Relaxed surfaces of Zr4Os2N (Fd-3m)

Miller indices refer to the conventional cell with roughly a = 12.4 Å. A slab's termination, or an adsorbate's site, needn't be the most stable one. Unless it was free, the lattice is the bulk crystal's, which may come from another functional.

A (111) slab with Os2Zr7 beyond the crystal's formula (N7Os16Zr35), relaxed in r2SCAN:
58
Lattice="8.7608 0 0 -4.3804 7.5871 0 0 0 29.3064" pbc="T T F"
Zr -2.19 3.842 7.491
Zr -4.339 7.563 7.491
Zr -0.042 7.563 7.491
Os 6.571 1.265 8.478
Zr 0.53 2.835 8.934
Zr 3.85 2.835 8.934
Zr 2.19 5.711 8.934
Os 2.19 0.468 9.026
Os -0.69 5.457 9.026
Os 5.071 5.457 9.026
Zr 4.951 0.329 10.628
Zr 8.19 0.329 10.628
Zr 6.571 3.135 10.628
N 0.007 2.533 11.066
N 4.373 2.533 11.066
Zr -2.19 6.323 11.08
N 2.19 6.314 11.066
Zr 2.19 1.912 11.525
Zr 0.561 4.734 11.525
Zr 3.82 4.734 11.525
Os -2.19 4.58 13.137
Os -3.7 7.194 13.137
Os -0.681 7.194 13.137
Zr -0.57 2.2 13.294
Zr 4.95 2.2 13.294
Zr 2.19 6.981 13.294
Os 2.19 3.794 13.714
Zr 2.19 1.265 14.653
N 6.571 1.265 14.653
Zr 0 5.058 14.653
Zr 4.38 5.058 14.653
Os -2.19 6.323 15.593
Zr 4.95 0.329 16.013
Zr 8.191 0.329 16.013
Zr 6.571 3.135 16.013
Os 0.681 2.922 16.17
Os 3.7 2.922 16.17
Os 2.19 5.536 16.17
Zr 2.19 0.617 17.781
Zr -0.561 5.382 17.781
Zr 4.941 5.382 17.781
N -2.19 3.802 18.24
Zr 2.19 3.794 18.226
N -4.373 7.583 18.24
N -0.007 7.583 18.24
Zr -0.571 2.2 18.678
Zr 4.951 2.2 18.678
Zr 2.19 6.981 18.678
Os 2.19 2.061 20.28
Os 0.69 4.66 20.28
Os 3.69 4.66 20.28
Zr -2.19 4.405 20.372
Zr -3.85 7.281 20.372
Zr -0.53 7.281 20.372
Os 6.571 1.265 20.828
Zr 0.042 2.553 21.816
Zr 4.339 2.553 21.816
Zr 2.19 6.275 21.816

A (111) slab with N4Zr14 beyond the crystal's formula (N20Os32Zr78), relaxed in r2SCAN:
130
Lattice="8.7608 0 0 0 15.1742 0 0 0 30.1662" pbc="T T F"
Zr 6.547 8.805 7.65
Zr 3.695 10.334 7.634
Zr 2.165 1.275 7.66
Zr 4.994 2.924 7.706
Zr 8.136 2.901 7.692
Zr 6.572 5.608 7.679
Zr 0.583 10.416 7.691
Zr 2.066 13.181 7.664
N 6.576 1.279 7.936
N 0.008 5.063 7.94
N 4.37 5.063 7.939
N 2.155 8.816 7.929
N 8.74 12.626 7.93
Zr 2.18 4.464 8.406
Zr 0.576 7.223 8.406
Zr 3.774 7.202 8.394
Zr 6.676 12.025 8.44
Zr 8.159 14.856 8.398
Zr 4.997 14.979 8.439
Os 0.743 2.11 9.749
Os 6.58 7.173 9.745
Os 5.097 9.769 9.673
Os 2.241 14.712 9.684
Os 3.666 2.089 9.766
Os 8.007 9.71 9.765
Zr 3.816 12.309 10.237
Zr 6.584 1.905 10.28
Zr 4.915 4.766 10.265
Zr 8.227 4.755 10.259
Zr 2.174 9.447 10.251
Zr 0.531 12.314 10.269
Os 2.204 6.33 10.529
Os 6.571 13.909 10.479
Zr 0.101 0.037 11.442
Zr 4.471 7.663 11.442
Zr 4.311 0.021 11.465
Zr 2.198 3.722 11.458
N 6.574 3.803 11.514
Zr 8.694 7.626 11.462
Zr 6.546 11.301 11.468
N 2.186 11.372 11.502
Os 2.208 1.284 12.544
Os 6.598 8.853 12.564
Os 6.585 0.469 12.921
Zr 4.949 2.858 12.906
Zr 8.198 2.858 12.91
Os 0.687 5.454 12.948
Os 3.699 5.474 12.938
Zr 6.568 5.669 12.908
Os 2.205 8.058 12.938
Zr 0.557 10.437 12.905
Zr 3.792 10.445 12.912
Os 5.067 13.04 12.945
Os 8.077 13.05 12.92
Zr 2.186 13.24 12.912
Zr 0.555 0.319 14.637
Zr 3.823 0.319 14.636
Zr 2.191 3.15 14.636
Zr 4.927 7.903 14.637
Zr 8.2 7.91 14.636
Zr 6.568 10.738 14.638
N 0 2.529 15.083
N 4.38 2.529 15.083
Zr 2.186 6.32 15.091
N 6.569 6.321 15.088
N 0 10.116 15.083
N 4.38 10.116 15.083
N 2.192 13.911 15.079
Zr 6.575 13.913 15.075
Zr 6.57 1.908 15.53
Zr 4.938 4.739 15.53
Zr 8.206 4.739 15.53
Zr 2.193 9.494 15.529
Zr 0.561 12.322 15.53
Zr 3.834 12.33 15.529
Os 2.176 4.589 17.245
Os 0.684 7.183 17.247
Os 3.693 7.192 17.221
Os 6.556 12.175 17.228
Os 5.062 14.758 17.229
Os 8.073 14.778 17.218
Zr 0.563 2.2 17.256
Zr 3.812 2.2 17.26
Zr 6.575 6.992 17.255
Zr 4.968 9.788 17.254
Zr 8.204 9.795 17.262
Zr 2.193 14.564 17.258
Os 6.552 3.775 17.623
Os 2.163 11.379 17.602
N 2.187 1.255 18.652
Zr 6.563 1.336 18.709
Zr 4.449 5.037 18.702
Zr 8.66 5.021 18.724
Zr 2.215 8.932 18.698
N 6.575 8.861 18.664
Zr 0.066 12.606 18.705
Zr 4.29 12.569 18.724
Os 6.557 13.902 19.637
Os 2.19 6.323 19.687
Zr 0.534 0.303 19.907
Zr 3.846 0.292 19.901
Zr 2.176 3.153 19.886
Zr 4.944 7.923 19.929
Zr 8.23 7.919 19.897
Zr 6.587 10.785 19.915
Os 8.018 2.949 20.417
Os 5.095 2.969 20.4
Os 0.753 10.522 20.401
Os 2.181 13.059 20.421
Os 6.52 5.52 20.483
Os 3.664 10.464 20.494
Zr 3.763 5.253 21.728
Zr 2.085 8.207 21.726
Zr 6.581 0.594 21.76
Zr 0.602 5.376 21.768
Zr 4.987 13.03 21.773
Zr 8.184 13.009 21.76
N 2.185 3.779 22.23
N 0.021 7.607 22.236
N 6.606 11.416 22.237
N 4.391 15.169 22.227
N 8.753 15.17 22.227
Zr 3.767 2.134 22.46
Zr 0.624 2.157 22.474
Zr 6.596 3.783 22.506
Zr 6.695 7.052 22.502
Zr 8.178 9.816 22.475
Zr 5.066 9.898 22.532
Zr 2.214 11.427 22.516
Zr 2.189 14.624 22.487

A (111) slab with N3Zr7 beyond the crystal's formula (N11Os16Zr39), relaxed in r2SCAN:
66
Lattice="8.7608 0 0 -4.3804 7.5871 0 0 0 30.1662" pbc="T T F"
Zr 6.571 1.265 7.715
Zr 0.621 2.888 7.695
Zr 3.759 2.888 7.695
Zr 2.19 5.606 7.695
N 2.19 1.26 7.94
N -0.004 5.06 7.94
N 4.384 5.06 7.94
Zr -2.19 4.479 8.402
Zr -3.787 7.245 8.402
Zr -0.593 7.245 8.402
Os -0.723 2.111 9.776
Os 5.104 2.111 9.776
Os 2.19 7.158 9.776
Zr 2.19 1.882 10.253
Zr 0.535 4.749 10.253
Zr 3.846 4.749 10.253
Os -2.19 6.323 10.519
Zr 4.437 0.033 11.465
Zr 8.704 0.033 11.465
Zr 6.571 3.728 11.465
N 2.19 3.794 11.51
Os 6.571 1.265 12.514
Zr 0.569 2.857 12.904
Zr 3.812 2.857 12.904
Zr 2.19 5.666 12.904
Os 2.19 0.476 12.952
Os -0.683 5.453 12.952
Os 5.064 5.453 12.952
Zr 4.938 0.322 14.638
Zr 8.203 0.322 14.638
Zr 6.571 3.15 14.638
N 0 2.529 15.083
N 4.38 2.529 15.083
Zr -2.19 6.323 15.083
N 2.19 6.323 15.083
Zr 2.19 1.908 15.528
Zr 0.557 4.736 15.528
Zr 3.823 4.736 15.528
Os -2.19 4.582 17.214
Os -3.697 7.193 17.214
Os -0.683 7.193 17.214
Zr -0.569 2.201 17.262
Zr 4.949 2.201 17.262
Zr 2.19 6.979 17.262
Os 2.19 3.794 17.652
Zr 2.19 1.33 18.701
N 6.571 1.265 18.656
Zr 0.056 5.025 18.701
Zr 4.324 5.025 18.701
Os -2.19 6.323 19.647
Zr 4.915 0.309 19.913
Zr 8.226 0.309 19.913
Zr 6.571 3.176 19.913
Os 0.723 2.947 20.391
Os 3.657 2.947 20.391
Os 2.19 5.487 20.391
Zr 2.19 0.579 21.764
Zr -0.593 5.401 21.764
Zr 4.974 5.401 21.764
N -2.19 3.798 22.226
N -4.376 7.585 22.226
N -0.004 7.585 22.226
Zr -0.621 2.171 22.471
Zr 5.001 2.171 22.471
Zr 2.19 3.794 22.451
Zr 2.19 7.04 22.471

A (111) slab with NZr7 beyond the crystal's formula (N9Os16Zr39), relaxed in r2SCAN:
64
Lattice="8.7608 0 0 -4.3804 7.5871 0 0 0 30.1662" pbc="T T F"
Zr 6.633 1.229 7.585
Zr 0.694 2.773 7.636
Zr 2.326 5.599 7.636
Zr 3.81 2.859 7.708
N 2.224 1.244 7.928
N 4.415 5.039 7.928
Zr -2.279 4.418 8.445
Zr -3.749 7.222 8.383
Zr -0.585 7.352 8.445
Os -0.739 2.187 9.641
Os 2.117 7.134 9.641
Os 5.119 2.102 9.771
Zr 0.567 4.731 10.242
Zr 2.195 1.879 10.278
Zr 3.851 4.747 10.278
Os -2.205 6.331 10.493
Zr 8.613 0.086 11.412
Zr 4.464 0.028 11.463
Zr 6.588 3.707 11.463
N 2.192 3.792 11.505
Os 6.525 1.291 12.604
Os 2.157 0.459 12.902
Zr 3.825 2.85 12.906
Zr 0.584 2.857 12.917
Os -0.693 5.458 12.943
Os 5.061 5.489 12.902
Zr 2.198 5.653 12.917
Zr 4.939 0.319 14.636
Zr 8.217 0.314 14.632
Zr 6.574 3.15 14.636
N 0 2.529 15.083
N 4.38 2.529 15.083
Zr -2.19 6.323 15.083
N 2.19 6.323 15.083
Zr 2.187 1.908 15.53
Zr 0.544 4.744 15.534
Zr 3.822 4.739 15.53
Zr -0.584 2.201 17.249
Zr 2.182 6.992 17.249
Os -3.687 7.187 17.223
Zr 4.936 2.209 17.26
Os -2.157 4.599 17.264
Os -0.681 7.156 17.264
Os 2.236 3.767 17.562
N 6.568 1.266 18.661
Zr 2.172 1.351 18.704
Zr 4.296 5.03 18.704
Zr 0.148 4.973 18.755
Os -2.176 6.314 19.673
Zr 4.91 0.311 19.888
Zr 8.194 0.328 19.924
Zr 6.566 3.179 19.888
Os 3.642 2.956 20.395
Os 0.739 2.871 20.525
Os 2.263 5.511 20.525
Zr 2.279 0.641 21.721
Zr 4.965 5.293 21.721
Zr -0.632 5.423 21.783
N 4.346 0.019 22.239
N 6.537 3.814 22.239
Zr 4.951 2.199 22.458
Zr -0.694 2.285 22.53
Zr 2.054 7.046 22.53
Zr 2.128 3.829 22.581

A (111) slab with N7Zr18 beyond the crystal's formula (N22Os30Zr78), relaxed in r2SCAN:
130
Lattice="8.7608 0 0 0 15.1742 0 0 0 30.1662" pbc="T T F"
Zr 0.737 10.51 7.612
Zr 2.217 1.282 7.727
Zr 5.038 2.925 7.712
Zr 8.165 2.916 7.71
Zr 6.616 5.671 7.73
Zr 3.841 10.482 7.688
Zr 2.22 13.199 7.666
N 4.416 5.087 7.945
N 8.755 5.06 7.947
N 2.257 8.851 7.896
N 4.384 12.639 7.914
N 0.031 12.668 7.91
N 6.591 1.287 7.954
Zr 0.749 7.224 8.327
Zr 6.63 12.19 8.316
Zr 2.228 4.504 8.416
Zr 4.997 14.854 8.397
Zr 8.208 14.868 8.4
Zr 3.847 7.272 8.464
Zr 7.193 9.208 8.685
Os 0.733 2.099 9.805
Os 3.664 2.123 9.787
Os 2.209 14.749 9.781
Os 6.419 7.036 9.911
Os 4.912 9.653 9.892
Zr 2.172 9.519 10.231
Zr 0.564 12.324 10.215
Zr 6.594 1.891 10.262
Zr 4.943 4.744 10.275
Zr 8.245 4.787 10.276
Zr 3.881 12.336 10.251
Os 2.095 6.343 10.537
Os 6.591 13.852 10.512
Zr 8.601 7.759 11.388
Zr 6.65 11.165 11.372
Zr 0.056 0.001 11.465
Zr 4.349 0.019 11.464
Zr 2.178 3.744 11.476
N 6.572 3.784 11.535
N 2.186 11.389 11.518
Zr 4.302 7.573 11.553
Os 2.195 1.264 12.482
Os 6.457 8.792 12.573
Os 6.584 0.455 12.949
Zr 4.944 2.856 12.906
Zr 8.193 2.857 12.904
Os 0.653 5.511 12.94
Zr 6.581 5.683 12.911
Zr 3.836 10.446 12.884
Os 5.118 12.994 12.901
Os 8.059 12.994 12.923
Zr 2.199 13.254 12.881
Os 3.65 5.42 13.011
Os 2.079 8.063 12.979
Zr 0.63 10.478 12.962
Zr 0.569 0.319 14.632
Zr 3.825 0.319 14.632
Zr 2.189 3.153 14.638
Zr 8.21 7.906 14.613
Zr 6.571 10.748 14.603
Zr 4.938 7.918 14.677
N 0 2.529 15.083
N 4.38 2.529 15.083
Zr 2.165 6.334 15.111
N 6.561 6.318 15.105
N 0 10.116 15.083
N 4.38 10.116 15.083
N 2.2 13.914 15.061
Zr 6.596 13.898 15.055
Zr 6.572 1.906 15.528
Zr 4.935 4.74 15.534
Zr 8.192 4.739 15.534
Zr 3.823 12.314 15.489
Zr 2.19 9.485 15.563
Zr 0.551 12.326 15.553
Os 2.177 4.604 17.217
Os 0.702 7.238 17.244
Zr 8.131 9.754 17.204
Os 6.681 12.169 17.188
Os 8.108 14.721 17.227
Os 5.11 14.812 17.156
Zr 0.568 2.201 17.262
Zr 3.817 2.202 17.26
Zr 6.562 6.978 17.285
Os 3.643 7.238 17.265
Zr 4.924 9.786 17.282
Zr 2.18 14.549 17.256
Os 2.304 11.44 17.593
Os 6.566 3.794 17.684
N 2.189 1.275 18.631
N 6.575 8.844 18.648
Zr 4.459 12.66 18.613
Zr 6.583 1.314 18.69
Zr 4.412 5.039 18.702
Zr 8.705 5.057 18.701
Zr 2.111 9.067 18.794
Zr 0.16 12.473 18.779
Os 6.665 13.889 19.63
Os 2.17 6.381 19.654
Zr 0.516 0.271 19.89
Zr 3.818 0.314 19.891
Zr 2.167 3.167 19.905
Zr 4.879 7.896 19.915
Zr 6.588 10.714 19.936
Zr 8.197 7.908 19.951
Os 3.848 10.579 20.274
Os 2.342 13.197 20.255
Os 5.097 2.935 20.379
Os 8.028 2.959 20.361
Os 6.552 5.483 20.385
Zr 1.568 11.024 21.482
Zr 4.914 12.96 21.703
Zr 6.532 0.554 21.75
Zr 0.553 5.365 21.767
Zr 3.764 5.378 21.77
Zr 8.012 13.008 21.839
Zr 2.131 8.042 21.85
N 2.17 3.771 22.212
N 4.345 15.145 22.221
N 0.006 15.172 22.219
N 4.377 7.593 22.252
N 8.73 7.564 22.257
N 6.504 11.381 22.27
Zr 6.544 3.776 22.439
Zr 2.145 14.561 22.437
Zr 0.596 2.142 22.457
Zr 3.723 2.133 22.455
Zr 6.541 7.034 22.5
Zr 4.919 9.751 22.478
Zr 8.024 9.722 22.554

A (111) slab with N5Zr18 beyond the crystal's formula (N20Os30Zr78), relaxed in r2SCAN:
128
Lattice="8.7608 0 0 0 15.1742 0 0 0 30.1662" pbc="T T F"
Zr 0 5.788 7.601
Zr 1.624 8.385 7.585
Zr 7.137 8.385 7.585
Zr 4.38 10.127 7.583
Zr 2.774 1.009 7.743
Zr 5.987 1.009 7.743
Zr 4.38 13.493 7.67
N 2.201 6.304 7.887
N 6.56 6.304 7.887
N 2.177 14.002 7.913
N 6.584 14.002 7.913
N 4.38 2.502 7.966
Zr 2.868 4.241 8.336
Zr 5.893 4.241 8.336
Zr 4.38 6.931 8.358
Zr 1.688 11.877 8.415
Zr 7.073 11.877 8.415
Zr 0 14.582 8.493
Zr 0 3.305 8.857
Os 2.859 9.312 9.597
Os 5.901 9.312 9.597
Os 4.38 11.834 9.636
Os 1.51 1.481 9.965
Os 7.251 1.481 9.965
Zr 1.63 6.613 10.208
Zr 7.131 6.613 10.208
Zr 0 9.464 10.209
Zr 4.38 1.992 10.295
Zr 2.761 14.273 10.284
Zr 5.999 14.273 10.284
Os 4.38 5.067 10.528
Os 0 12.574 10.459
Zr 2.037 3.773 11.413
Zr 6.723 3.773 11.413
Zr 4.38 7.744 11.382
Zr 2.302 11.301 11.423
Zr 6.459 11.301 11.423
N 0 7.581 11.487
Zr 0 15.077 11.585
N 4.38 15.163 11.558
Os 0 2.415 12.52
Os 4.38 10.122 12.63
Zr 2.756 0.967 12.903
Zr 6.005 0.967 12.903
Os 4.38 3.35 12.892
Zr 0 5.77 12.947
Os 2.89 5.93 12.885
Os 5.871 5.93 12.885
Zr 1.617 8.51 12.896
Zr 7.144 8.51 12.896
Os 0 10.908 12.928
Zr 4.38 13.308 12.937
Os 1.536 13.415 13.001
Os 7.225 13.415 13.001
Zr 1.634 3.482 14.622
Zr 7.127 3.482 14.622
Zr 4.38 8.232 14.628
Zr 2.731 11.051 14.615
Zr 6.03 11.051 14.615
Zr 0 0.649 14.67
Zr 4.38 5.079 15.039
N 2.19 1.265 15.083
N 6.571 1.265 15.083
N 0 5.059 15.067
N 2.19 8.852 15.083
N 6.571 8.852 15.083
Zr 0 12.624 15.127
N 4.38 12.644 15.099
Zr 4.38 1.88 15.496
Zr 0 9.472 15.538
Zr 2.746 14.221 15.544
Zr 6.015 14.221 15.544
Zr 1.649 6.652 15.551
Zr 7.112 6.652 15.551
Os 2.845 4.288 17.165
Os 5.916 4.288 17.165
Zr 0 4.395 17.23
Os 4.38 6.796 17.238
Zr 4.38 11.933 17.219
Zr 1.625 1.562 17.263
Zr 7.136 1.562 17.263
Zr 2.764 9.193 17.271
Zr 5.997 9.193 17.271
Os 1.491 11.773 17.281
Os 7.27 11.773 17.281
Os 0 14.353 17.274
Os 0 7.581 17.536
Os 4.38 0.114 17.646
N 0 2.54 18.608
Zr 4.38 2.627 18.581
Zr 2.078 6.402 18.743
Zr 6.683 6.402 18.743
N 4.38 10.122 18.679
Zr 0 9.959 18.784
Zr 2.343 13.931 18.753
Zr 6.418 13.931 18.753
Os 0 12.636 19.639
Os 4.38 5.13 19.707
Zr 0 0.537 19.871
Zr 1.619 3.43 19.882
Zr 7.142 3.43 19.882
Zr 4.38 8.24 19.957
Zr 2.75 11.09 19.958
Zr 6.011 11.09 19.958
Os 2.871 1.048 20.201
Os 5.89 1.048 20.201
Os 0 5.869 20.53
Os 1.521 8.391 20.569
Os 7.24 8.391 20.569
Zr 4.38 14.399 21.309
Zr 4.38 3.121 21.673
Zr 2.692 5.826 21.751
Zr 6.068 5.826 21.751
Zr 0 10.773 21.808
Zr 1.512 13.462 21.831
Zr 7.248 13.462 21.831
N 0 0.027 22.201
N 2.204 3.701 22.253
N 6.557 3.701 22.253
N 2.179 11.4 22.28
N 6.582 11.4 22.28
Zr 1.606 1.52 22.423
Zr 7.154 1.52 22.423
Zr 0 4.211 22.496
Zr 0 7.577 22.583
Zr 2.757 9.318 22.582
Zr 6.004 9.318 22.582
Zr 4.38 11.915 22.565

A (111) slab with N3Zr18 beyond the crystal's formula (N18Os30Zr78), relaxed in r2SCAN:
126
Lattice="8.7608 0 0 0 15.1742 0 0 0 30.1662" pbc="T T F"
Zr 0.917 2.988 7.507
Zr 4.025 2.998 7.582
Zr 2.303 5.65 7.637
Zr 2.223 8.879 7.67
Zr 5.039 10.514 7.711
Zr 8.179 10.527 7.711
Zr 6.632 13.222 7.738
N 4.407 5.113 7.917
N 0.035 12.643 7.944
N 4.435 12.659 7.948
N 6.58 8.903 7.958
Zr 6.557 4.674 8.364
Zr 4.975 7.322 8.391
Zr 8.163 7.434 8.435
Zr 2.248 12.041 8.433
Zr 0.678 14.7 8.389
Zr 3.969 14.764 8.519
Zr 7.516 1.837 8.85
Os 4.931 2.049 9.738
Os 2.141 7.151 9.741
Os 0.72 9.678 9.808
Os 3.642 9.704 9.767
Os 6.484 14.673 9.82
Zr 2.236 1.939 10.191
Zr 0.551 4.728 10.207
Zr 3.86 4.753 10.247
Zr 6.572 9.497 10.288
Zr 4.953 12.338 10.312
Zr 8.248 12.355 10.314
Os 6.584 6.279 10.507
Os 2.161 13.948 10.509
Zr 8.63 0.167 11.392
Zr 6.598 3.586 11.379
Zr 4.399 0.059 11.53
N 2.176 3.805 11.491
Zr 0.049 7.581 11.482
Zr 4.308 7.611 11.452
Zr 2.186 11.318 11.474
N 6.576 11.375 11.543
Os 2.177 8.838 12.501
Os 6.528 1.237 12.641
Zr 0.609 2.887 12.932
Zr 3.823 2.876 12.898
Os 5.092 5.42 12.898
Os 8.034 5.409 12.937
Zr 2.19 5.661 12.887
Os 6.565 8.035 12.938
Zr 4.948 10.439 12.92
Zr 8.191 10.429 12.909
Os 0.679 13.102 12.904
Zr 6.584 13.274 12.918
Os 2.123 0.472 12.966
Os 3.67 13.034 12.955
Zr 8.218 0.332 14.623
Zr 6.581 3.167 14.618
Zr 0.557 7.903 14.641
Zr 3.822 7.895 14.627
Zr 2.188 10.728 14.632
Zr 4.942 0.332 14.665
N 0.011 2.547 15.099
N 4.371 2.542 15.094
N 2.19 6.323 15.083
Zr 6.571 6.323 15.083
N 0.01 10.104 15.072
N 4.37 10.098 15.067
Zr 2.19 13.91 15.083
N 6.571 13.91 15.083
Zr 2.192 1.918 15.534
Zr 3.824 4.742 15.525
Zr 0.559 4.75 15.539
Zr 6.56 9.478 15.548
Zr 4.924 12.313 15.543
Zr 8.199 12.313 15.501
Zr 8.193 2.206 17.246
Os 6.577 4.61 17.228
Os 5.107 7.237 17.229
Zr 3.772 9.758 17.234
Os 2.258 12.173 17.2
Zr 6.557 14.545 17.249
Os 0.71 14.785 17.211
Zr 4.95 2.216 17.258
Zr 2.19 6.984 17.279
Os 8.049 7.226 17.268
Zr 0.558 9.77 17.269
Os 3.702 14.718 17.262
Os 6.613 11.409 17.525
Os 2.203 3.807 17.666
N 6.566 1.27 18.623
Zr 8.742 12.586 18.636
Zr 2.194 1.327 18.693
Zr 0.072 5.034 18.714
Zr 4.332 5.065 18.684
N 2.204 8.84 18.675
Zr 6.543 9.059 18.788
Zr 4.511 12.478 18.774
Os 6.557 6.366 19.659
Os 2.22 13.872 19.657
Zr 4.893 0.29 19.852
Zr 8.188 0.307 19.854
Zr 6.569 3.149 19.878
Zr 0.521 7.892 19.919
Zr 3.829 7.917 19.959
Zr 2.144 10.706 19.975
Os 6.657 13.146 20.347
Os 0.738 2.941 20.399
Os 3.66 2.967 20.358
Os 2.24 5.494 20.426
Os 8.211 10.596 20.428
Zr 5.625 10.808 21.316
Zr 0.411 13.055 21.647
Zr 2.132 0.604 21.733
Zr 4.979 5.211 21.731
Zr 8.166 5.323 21.775
Zr 6.584 7.971 21.803
Zr 3.703 13.12 21.777
N 4.346 0.002 22.223
N 6.562 3.742 22.208
N 8.734 7.533 22.249
N 8.706 15.16 22.218
Zr 6.509 14.597 22.428
Zr 4.963 2.118 22.455
Zr 8.102 2.131 22.456
Zr 2.158 3.766 22.496
Zr 2.077 6.995 22.529
Zr 0.355 9.648 22.584
Zr 3.463 9.657 22.659

A (111) slab with Os2Zr11 beyond the crystal's formula (N7Os16Zr39), relaxed in r2SCAN:
62
Lattice="8.7608 0 0 -4.3804 7.5871 0 0 0 30.1662" pbc="T T F"
Zr 6.657 1.314 7.511
Zr 0.702 2.934 7.64
Zr 3.867 2.963 7.614
Zr 2.309 5.661 7.614
N 4.408 5.074 7.906
Zr -2.252 4.474 8.406
Zr -3.822 7.193 8.406
Zr -0.494 7.302 8.517
Os 5.057 2.048 9.629
Os -0.656 2.15 9.551
Os 2.112 7.149 9.629
Zr 2.209 1.904 10.271
Zr 3.847 4.75 10.271
Zr 0.563 4.755 10.271
Os -2.202 6.316 10.475
Zr 8.591 0.101 11.405
Zr 6.573 3.596 11.405
Zr 4.472 0.053 11.484
N 2.194 3.796 11.496
Os 6.534 1.243 12.688
Os 2.148 0.444 12.899
Zr 0.585 2.867 12.918
Zr 3.817 2.866 12.921
Os -0.731 5.432 12.899
Os 5.081 5.463 12.864
Zr 2.2 5.667 12.921
Zr 4.934 0.32 14.645
Zr 8.221 0.32 14.632
Zr 6.577 3.166 14.632
N 0 2.529 15.083
N 4.38 2.529 15.083
Zr -2.19 6.323 15.083
N 2.19 6.323 15.083
Zr 2.184 1.892 15.534
Zr 0.54 4.738 15.534
Zr 3.827 4.738 15.521
Zr -0.585 2.191 17.248
Zr 4.944 2.192 17.246
Zr 2.18 6.979 17.246
Os -2.148 4.614 17.267
Os -3.649 7.213 17.267
Os -0.701 7.183 17.302
Os 2.227 3.815 17.479
N 6.567 1.262 18.67
Zr 4.289 5.005 18.682
Zr 2.188 1.462 18.761
Zr 0.17 4.957 18.761
Os -2.178 6.33 19.691
Zr 4.914 0.308 19.895
Zr 8.198 0.303 19.895
Zr 6.552 3.154 19.895
Os 3.704 3.01 20.537
Os 2.269 5.496 20.537
Os 0.656 2.908 20.616
Zr 4.874 5.343 21.649
Zr 2.252 0.584 21.76
Zr -0.558 5.452 21.76
N -0.028 7.571 22.26
Zr -0.702 2.124 22.527
Zr 4.894 2.095 22.552
Zr 2.071 6.984 22.552
Zr 2.104 3.744 22.656
